Relaxed surfaces of PbPd5 (R-3m)

Miller indices refer to the conventional cell with roughly a = 5.7 Å, c = 41.7 Å. A slab's termination, or an adsorbate's site, needn't be the most stable one. Unless it was free, the lattice is the bulk crystal's, which may come from another functional.

A (0001) slab (4 Pb and 20 Pd atoms), relaxed in r2SCAN:
24
Lattice="5.6961 0 0 -2.8481 4.933 0 0 0 25.8938" pbc="T T F"
Pb 2.848 1.644 7.083
Pd 0 1.655 7.283
Pd -1.415 4.105 7.283
Pd 1.415 4.105 7.283
Pb 0 0 9.593
Pd 2.848 0.002 9.552
Pd 1.425 2.466 9.552
Pd 4.271 2.466 9.552
Pd 1.441 0.832 11.841
Pd 4.255 0.832 11.841
Pd 0 3.289 11.82
Pd 2.848 3.269 11.841
Pd 2.848 1.644 14.074
Pd 0 1.664 14.053
Pd -1.407 4.101 14.053
Pd 1.407 4.101 14.053
Pb 0 0 16.301
Pd -1.423 2.467 16.342
Pd 1.423 2.467 16.342
Pd 0 4.931 16.342
Pd 1.433 0.828 18.611
Pd 4.263 0.828 18.611
Pd 2.848 3.278 18.611
Pb 0 3.289 18.811

A (0001) slab with H added as an adsorbate (1 H, 12 Pb and 60 Pd atoms), relaxed in r2SCAN with the first 36 atoms held:
73
Lattice="0 9.866 0 -8.5442 4.933 0 0 0 25.8938" pbc="T T F"
Pb -2.848 1.644 5.833
Pb -5.696 6.577 5.833
Pb 0 6.577 5.833
Pd 0 1.655 6.033
Pd -7.111 4.105 6.033
Pd -4.281 4.105 6.033
Pd -1.415 4.105 6.033
Pd -2.848 6.588 6.033
Pd -7.13 9.038 6.033
Pd -4.263 9.038 6.033
Pd -1.433 9.038 6.033
Pd -5.696 11.521 6.033
Pb 0 0 8.343
Pd -4.271 2.466 8.302
Pd -1.425 2.466 8.302
Pd -5.696 4.935 8.302
Pb -2.848 4.933 8.343
Pd 0 4.935 8.302
Pd -7.119 7.399 8.302
Pd -4.273 7.399 8.302
Pd -1.423 7.399 8.302
Pb -5.696 9.866 8.343
Pd -2.848 9.868 8.302
Pd -7.122 12.332 8.302
Pd -1.441 0.832 10.591
Pd -5.696 3.289 10.57
Pd -2.848 3.269 10.591
Pd 0 3.289 10.57
Pd -7.103 5.765 10.591
Pd -4.289 5.765 10.591
Pd -1.407 5.765 10.591
Pd -5.696 8.202 10.591
Pd -2.848 8.222 10.57
Pd 0 8.202 10.591
Pd -7.137 10.698 10.591
Pd -4.255 10.698 10.591
Pd -2.848 1.647 12.827
Pd -0.002 1.666 12.802
Pd -7.101 4.102 12.802
Pd -4.288 4.101 12.807
Pd -1.408 4.101 12.807
Pd -5.694 6.576 12.827
Pd -2.848 6.596 12.807
Pd -0.003 6.576 12.827
Pd -7.14 9.035 12.802
Pd -4.255 9.031 12.802
Pd -1.442 9.031 12.802
Pd -5.694 11.532 12.802
Pb 0 0 15.049
Pb -5.696 9.866 15.049
Pd -4.266 2.47 15.103
Pd -1.43 2.47 15.103
Pd -5.69 4.937 15.103
Pb -2.848 4.933 15.081
Pd -0.006 4.937 15.103
Pd -7.123 7.401 15.09
Pd -4.272 7.392 15.103
Pd -1.424 7.392 15.103
Pd -2.848 9.863 15.09
Pd -7.118 12.334 15.09
Pd -7.108 5.765 17.359
Pd -5.698 8.206 17.359
Pd -7.133 10.698 17.359
Pd -4.258 10.694 17.359
Pd -1.439 10.694 17.359
Pd -8.542 13.139 17.359
Pd -2.848 3.288 17.455
Pd -4.273 5.755 17.455
Pd -1.424 5.755 17.455
Pb -8.542 8.22 17.562
Pb -2.848 8.224 17.562
Pb -5.698 13.153 17.562
H -2.848 4.933 18.263

A (0001) slab with H added as an adsorbate (1 H, 12 Pb and 60 Pd atoms), relaxed in r2SCAN with the first 36 atoms held:
73
Lattice="0 9.866 0 -8.5442 4.933 0 0 0 25.8938" pbc="T T F"
Pb -2.848 1.644 5.833
Pb -5.696 6.577 5.833
Pb 0 6.577 5.833
Pd 0 1.655 6.033
Pd -7.111 4.105 6.033
Pd -4.281 4.105 6.033
Pd -1.415 4.105 6.033
Pd -2.848 6.588 6.033
Pd -7.13 9.038 6.033
Pd -4.263 9.038 6.033
Pd -1.433 9.038 6.033
Pd -5.696 11.521 6.033
Pb 0 0 8.343
Pd -4.271 2.466 8.302
Pd -1.425 2.466 8.302
Pd -5.696 4.935 8.302
Pb -2.848 4.933 8.343
Pd 0 4.935 8.302
Pd -7.119 7.399 8.302
Pd -4.273 7.399 8.302
Pd -1.423 7.399 8.302
Pb -5.696 9.866 8.343
Pd -2.848 9.868 8.302
Pd -7.122 12.332 8.302
Pd -1.441 0.832 10.591
Pd -5.696 3.289 10.57
Pd -2.848 3.269 10.591
Pd 0 3.289 10.57
Pd -7.103 5.765 10.591
Pd -4.289 5.765 10.591
Pd -1.407 5.765 10.591
Pd -5.696 8.202 10.591
Pd -2.848 8.222 10.57
Pd 0 8.202 10.591
Pd -7.137 10.698 10.591
Pd -4.255 10.698 10.591
Pd -2.848 1.644 12.836
Pd -0.004 1.667 12.804
Pd -7.106 4.103 12.801
Pd -4.29 4.096 12.804
Pd -1.406 4.096 12.804
Pd -5.696 6.577 12.822
Pd -2.848 6.593 12.801
Pd 0 6.577 12.822
Pd -7.134 9.036 12.801
Pd -4.251 9.036 12.804
Pd -1.445 9.036 12.804
Pd -5.693 11.533 12.804
Pb -0.003 0.001 15.048
Pb -2.848 4.93 15.048
Pb -5.694 9.867 15.048
Pd -4.268 2.464 15.123
Pd -1.428 2.464 15.123
Pd -5.697 4.931 15.088
Pd 0.001 4.931 15.088
Pd -7.122 7.401 15.088
Pd -4.27 7.4 15.088
Pd -1.426 7.4 15.088
Pd -2.848 9.87 15.123
Pd -7.119 12.334 15.088
Pd -1.4 0.808 17.442
Pd -2.848 3.317 17.442
Pd -7.112 5.765 17.354
Pd -4.285 5.757 17.354
Pd -1.411 5.757 17.354
Pd -5.692 8.209 17.354
Pd -0.004 8.209 17.354
Pd -7.129 10.698 17.354
Pd -4.296 10.674 17.442
Pb -5.717 3.301 17.566
Pb -8.523 8.234 17.566
Pb -2.848 8.198 17.566
H -2.848 1.644 18.064

A (0001) slab with S added as an adsorbate (12 Pb, 60 Pd and 1 S atoms), relaxed in r2SCAN with the first 36 atoms held:
73
Lattice="0 9.866 0 -8.5442 4.933 0 0 0 25.8938" pbc="T T F"
Pb -2.848 1.644 5.833
Pb -5.696 6.577 5.833
Pb 0 6.577 5.833
Pd 0 1.655 6.033
Pd -7.111 4.105 6.033
Pd -4.281 4.105 6.033
Pd -1.415 4.105 6.033
Pd -2.848 6.588 6.033
Pd -7.13 9.038 6.033
Pd -4.263 9.038 6.033
Pd -1.433 9.038 6.033
Pd -5.696 11.521 6.033
Pb 0 0 8.343
Pd -4.271 2.466 8.302
Pd -1.425 2.466 8.302
Pd -5.696 4.935 8.302
Pb -2.848 4.933 8.343
Pd 0 4.935 8.302
Pd -7.119 7.399 8.302
Pd -4.273 7.399 8.302
Pd -1.423 7.399 8.302
Pb -5.696 9.866 8.343
Pd -2.848 9.868 8.302
Pd -7.122 12.332 8.302
Pd -1.441 0.832 10.591
Pd -5.696 3.289 10.57
Pd -2.848 3.269 10.591
Pd 0 3.289 10.57
Pd -7.103 5.765 10.591
Pd -4.289 5.765 10.591
Pd -1.407 5.765 10.591
Pd -5.696 8.202 10.591
Pd -2.848 8.222 10.57
Pd 0 8.202 10.591
Pd -7.137 10.698 10.591
Pd -4.255 10.698 10.591
Pd -2.848 1.644 12.848
Pd -0.006 1.667 12.809
Pd -7.109 4.104 12.801
Pd -4.289 4.095 12.809
Pd -1.407 4.095 12.809
Pd -5.696 6.577 12.814
Pd -2.848 6.59 12.801
Pd 0 6.577 12.814
Pd -7.132 9.037 12.801
Pd -4.249 9.037 12.809
Pd -1.447 9.037 12.809
Pd -5.691 11.533 12.809
Pb -0.006 0.004 15.038
Pb -2.848 4.926 15.038
Pb -5.69 9.87 15.038
Pd -4.276 2.469 15.142
Pd -1.42 2.469 15.142
Pd -5.709 4.936 15.083
Pd -7.111 7.41 15.083
Pd -4.268 7.387 15.083
Pd -1.428 7.387 15.083
Pd -8.531 9.869 15.083
Pd -2.848 9.861 15.142
Pd -7.129 12.343 15.083
Pd -4.301 5.738 17.345
Pd -1.395 5.738 17.345
Pd -7.121 5.789 17.345
Pd -5.667 8.205 17.345
Pd -0.029 8.205 17.345
Pd -7.12 10.722 17.345
Pd -1.393 0.804 17.444
Pd -2.848 3.325 17.444
Pd -4.303 10.67 17.444
Pb -5.764 3.328 17.559
Pb -2.848 8.143 17.559
Pb -8.476 8.261 17.559
S -2.848 1.644 19.017

A (0001) slab with S added as an adsorbate (12 Pb, 60 Pd and 1 S atoms), relaxed in r2SCAN with the first 36 atoms held:
73
Lattice="0 9.866 0 -8.5442 4.933 0 0 0 25.8938" pbc="T T F"
Pb -2.848 1.644 5.833
Pb -5.696 6.577 5.833
Pb 0 6.577 5.833
Pd 0 1.655 6.033
Pd -7.111 4.105 6.033
Pd -4.281 4.105 6.033
Pd -1.415 4.105 6.033
Pd -2.848 6.588 6.033
Pd -7.13 9.038 6.033
Pd -4.263 9.038 6.033
Pd -1.433 9.038 6.033
Pd -5.696 11.521 6.033
Pb 0 0 8.343
Pd -4.271 2.466 8.302
Pd -1.425 2.466 8.302
Pd -5.696 4.935 8.302
Pb -2.848 4.933 8.343
Pd 0 4.935 8.302
Pd -7.119 7.399 8.302
Pd -4.273 7.399 8.302
Pd -1.423 7.399 8.302
Pb -5.696 9.866 8.343
Pd -2.848 9.868 8.302
Pd -7.122 12.332 8.302
Pd -1.441 0.832 10.591
Pd -5.696 3.289 10.57
Pd -2.848 3.269 10.591
Pd 0 3.289 10.57
Pd -7.103 5.765 10.591
Pd -4.289 5.765 10.591
Pd -1.407 5.765 10.591
Pd -5.696 8.202 10.591
Pd -2.848 8.222 10.57
Pd 0 8.202 10.591
Pd -7.137 10.698 10.591
Pd -4.255 10.698 10.591
Pd -2.844 1.642 12.826
Pd 0 1.665 12.797
Pd -7.102 4.101 12.797
Pd -4.292 4.104 12.808
Pd -1.408 4.097 12.808
Pd -5.701 6.575 12.826
Pd -2.844 6.598 12.808
Pd 0 6.582 12.826
Pd -7.136 9.03 12.808
Pd -4.252 9.037 12.808
Pd -1.442 9.034 12.797
Pd -5.7 11.531 12.808
Pb 0 0 15.044
Pd -4.262 2.461 15.091
Pd -1.416 2.454 15.097
Pd -5.711 4.932 15.097
Pb -2.848 4.933 15.058
Pd 0 4.945 15.091
Pd -7.128 7.387 15.097
Pd -4.282 7.394 15.091
Pd -1.417 7.413 15.097
Pb -5.696 9.866 15.058
Pd -2.833 9.865 15.097
Pd -7.127 12.346 15.097
Pd -1.439 0.831 17.441
Pd -2.827 3.271 17.362
Pd -4.297 5.746 17.362
Pd -7.105 5.764 17.441
Pd -1.419 5.782 17.362
Pd -5.717 8.204 17.362
Pd 0 8.204 17.441
Pd -7.125 10.715 17.362
Pd -4.247 10.679 17.362
Pb -5.652 3.263 17.56
Pb 0 3.339 17.56
Pb -2.892 8.196 17.56
S 0 0 19.077
